Relaxed crystal structures

La12GaSi5 (Immm), relaxed in r2SCAN+rVV10:
{"group": "Immm", "cell": {"a": 9.87, "b": 10.273, "c": 10.499}, "sites": [["La", "8l", 0, 0.1983, 0.2545], ["La", "8m", 0.2858, 0, 0.1765], ["La", "8n", 0.2381, 0.3233, 0], ["Ga", "2a", 0, 0, 0], ["Si", "2c", 0.5, 0.5, 0], ["Si", "4h", 0, 0.3797, 0.5], ["Si", "4j", 0.5, 0, 0.3873]]}

La2Ga2I (P63/mmc), relaxed in r2SCAN+rVV10:
{"group": "P6_3/mmc", "cell": {"a": 4.262, "c": 17.753}, "sites": [["La", "4f", "1/3", "2/3", 0.1323], ["Ga", "2b", 0, 0, 0.25], ["Ga", "2d", "1/3", "2/3", 0.75], ["I", "2a", 0, 0, 0]]}

LaGaF (R-3m), relaxed in r2SCAN+rVV10:
{"group": "R-3m", "cell": {"a": 4.188, "c": 24.035}, "sites": [["La", "6c", 0, 0, 0.0925], ["Ga", "6c", 0, 0, 0.3475], ["F", "6c", 0, 0, 0.196]]}

La3Ga4ClF (R3m), relaxed in r2SCAN+rVV10:
{"group": "R3m", "cell": {"a": 4.215, "c": 41.221}, "sites": [["La", "3a", 0, 0, 0], ["La", "3a", 0, 0, 0.1092], ["La", "3a", 0, 0, 0.8925], ["Ga", "3a", 0, 0, 0.7136], ["Ga", "3a", 0, 0, 0.3933], ["Ga", "3a", 0, 0, 0.2795], ["Ga", "3a", 0, 0, 0.6075], ["F", "3a", 0, 0, 0.7949], ["Cl", "3a", 0, 0, 0.1821]]}

La4Ga6BrF (R3m), relaxed in r2SCAN+rVV10:
{"group": "R3m", "cell": {"a": 4.241, "c": 55.608}, "sites": [["La", "3a", 0, 0, 0], ["La", "3a", 0, 0, 0.0806], ["La", "3a", 0, 0, 0.9189], ["La", "3a", 0, 0, 0.8403], ["Ga", "3a", 0, 0, 0.701], ["Ga", "3a", 0, 0, 0.3777], ["Ga", "3a", 0, 0, 0.2907], ["Ga", "3a", 0, 0, 0.6277], ["Ga", "3a", 0, 0, 0.2154], ["Ga", "3a", 0, 0, 0.5409], ["F", "3a", 0, 0, 0.7607], ["Br", "3a", 0, 0, 0.1379]]}

La4Ga6IF (R3m), relaxed in r2SCAN+rVV10:
{"group": "R3m", "cell": {"a": 4.251, "c": 57.026}, "sites": [["La", "3a", 0, 0, 0], ["La", "3a", 0, 0, 0.0784], ["La", "3a", 0, 0, 0.9211], ["La", "3a", 0, 0, 0.8446], ["Ga", "3a", 0, 0, 0.7], ["Ga", "3a", 0, 0, 0.3765], ["Ga", "3a", 0, 0, 0.2919], ["Ga", "3a", 0, 0, 0.6288], ["Ga", "3a", 0, 0, 0.2183], ["Ga", "3a", 0, 0, 0.5445], ["F", "3a", 0, 0, 0.7579], ["I", "3a", 0, 0, 0.1385]]}

La4Cu2Ga2Si2BrF (R3m), relaxed in r2SCAN+rVV10:
{"group": "R3m", "cell": {"a": 4.204, "c": 53.818}, "sites": [["La", "3a", 0, 0, 0], ["La", "3a", 0, 0, 0.0764], ["La", "3a", 0, 0, 0.9161], ["La", "3a", 0, 0, 0.8404], ["Cu", "3a", 0, 0, 0.7032], ["Si", "3a", 0, 0, 0.3729], ["Ga", "3a", 0, 0, 0.2875], ["Ga", "3a", 0, 0, 0.6279], ["Cu", "3a", 0, 0, 0.2104], ["Si", "3a", 0, 0, 0.5417], ["F", "3a", 0, 0, 0.7572], ["Br", "3a", 0, 0, 0.1361]]}

La4Ni2GaSi3BrF (R3m), relaxed in r2SCAN+rVV10:
{"group": "R3m", "cell": {"a": 4.123, "c": 54.235}, "sites": [["La", "3a", 0, 0, 0], ["La", "3a", 0, 0, 0.0748], ["La", "3a", 0, 0, 0.9121], ["La", "3a", 0, 0, 0.8397], ["Ni", "3a", 0, 0, 0.7021], ["Si", "3a", 0, 0, 0.371], ["Ga", "3a", 0, 0, 0.285], ["Si", "3a", 0, 0, 0.6255], ["Ni", "3a", 0, 0, 0.209], ["Si", "3a", 0, 0, 0.5404], ["F", "3a", 0, 0, 0.7564], ["Br", "3a", 0, 0, 0.1347]]}

La5Cu3GaSi4BrF (R3m), relaxed in r2SCAN+rVV10:
{"group": "R3m", "cell": {"a": 4.163, "c": 66.771}, "sites": [["La", "3a", 0, 0, 0], ["La", "3a", 0, 0, 0.0619], ["La", "3a", 0, 0, 0.932], ["La", "3a", 0, 0, 0.8696], ["La", "3a", 0, 0, 0.8075], ["Cu", "3a", 0, 0, 0.6964], ["Si", "3a", 0, 0, 0.3653], ["Ga", "3a", 0, 0, 0.2961], ["Si", "3a", 0, 0, 0.6355], ["Cu", "3a", 0, 0, 0.5675], ["Si", "3a", 0, 0, 0.2331], ["Cu", "3a", 0, 0, 0.1702], ["Si", "3a", 0, 0, 0.5026], ["F", "3a", 0, 0, 0.7401], ["Br", "3a", 0, 0, 0.1101]]}

La5Cu3Ga2Si3BrF (R3m), relaxed in r2SCAN+rVV10:
{"group": "R3m", "cell": {"a": 4.205, "c": 66.306}, "sites": [["La", "3a", 0, 0, 0], ["La", "3a", 0, 0, 0.0622], ["La", "3a", 0, 0, 0.1248], ["La", "3a", 0, 0, 0.9316], ["La", "3a", 0, 0, 0.8702], ["Cu", "3a", 0, 0, 0.6969], ["Si", "3a", 0, 0, 0.3652], ["Cu", "3a", 0, 0, 0.4263], ["Si", "3a", 0, 0, 0.7614], ["Ga", "3a", 0, 0, 0.2961], ["Ga", "3a", 0, 0, 0.6346], ["Cu", "3a", 0, 0, 0.2332], ["Si", "3a", 0, 0, 0.5651], ["F", "3a", 0, 0, 0.4693], ["Br", "3a", 0, 0, 0.1729]]}

La5Cu3GaSi4BrF (R-3m), relaxed in r2SCAN+rVV10:
{"group": "R-3m", "cell": {"a": 4.175, "c": 132.969}, "sites": [["La", "6c", 0, 0, 0.6802], ["La", "6c", 0, 0, 0.711], ["La", "6c", 0, 0, 0.745], ["La", "6c", 0, 0, 0.7762], ["La", "6c", 0, 0, 0.8075], ["F", "6c", 0, 0, 0.3387], ["Si", "6c", 0, 0, 0.0279], ["Cu", "6c", 0, 0, 0.3626], ["Si", "6c", 0, 0, 0.3933], ["Ga", "6c", 0, 0, 0.0628], ["Cu", "6c", 0, 0, 0.4272], ["Si", "6c", 0, 0, 0.0944], ["Cu", "6c", 0, 0, 0.1256], ["Si", "6c", 0, 0, 0.4597], ["Br", "6c", 0, 0, 0.1552]]}
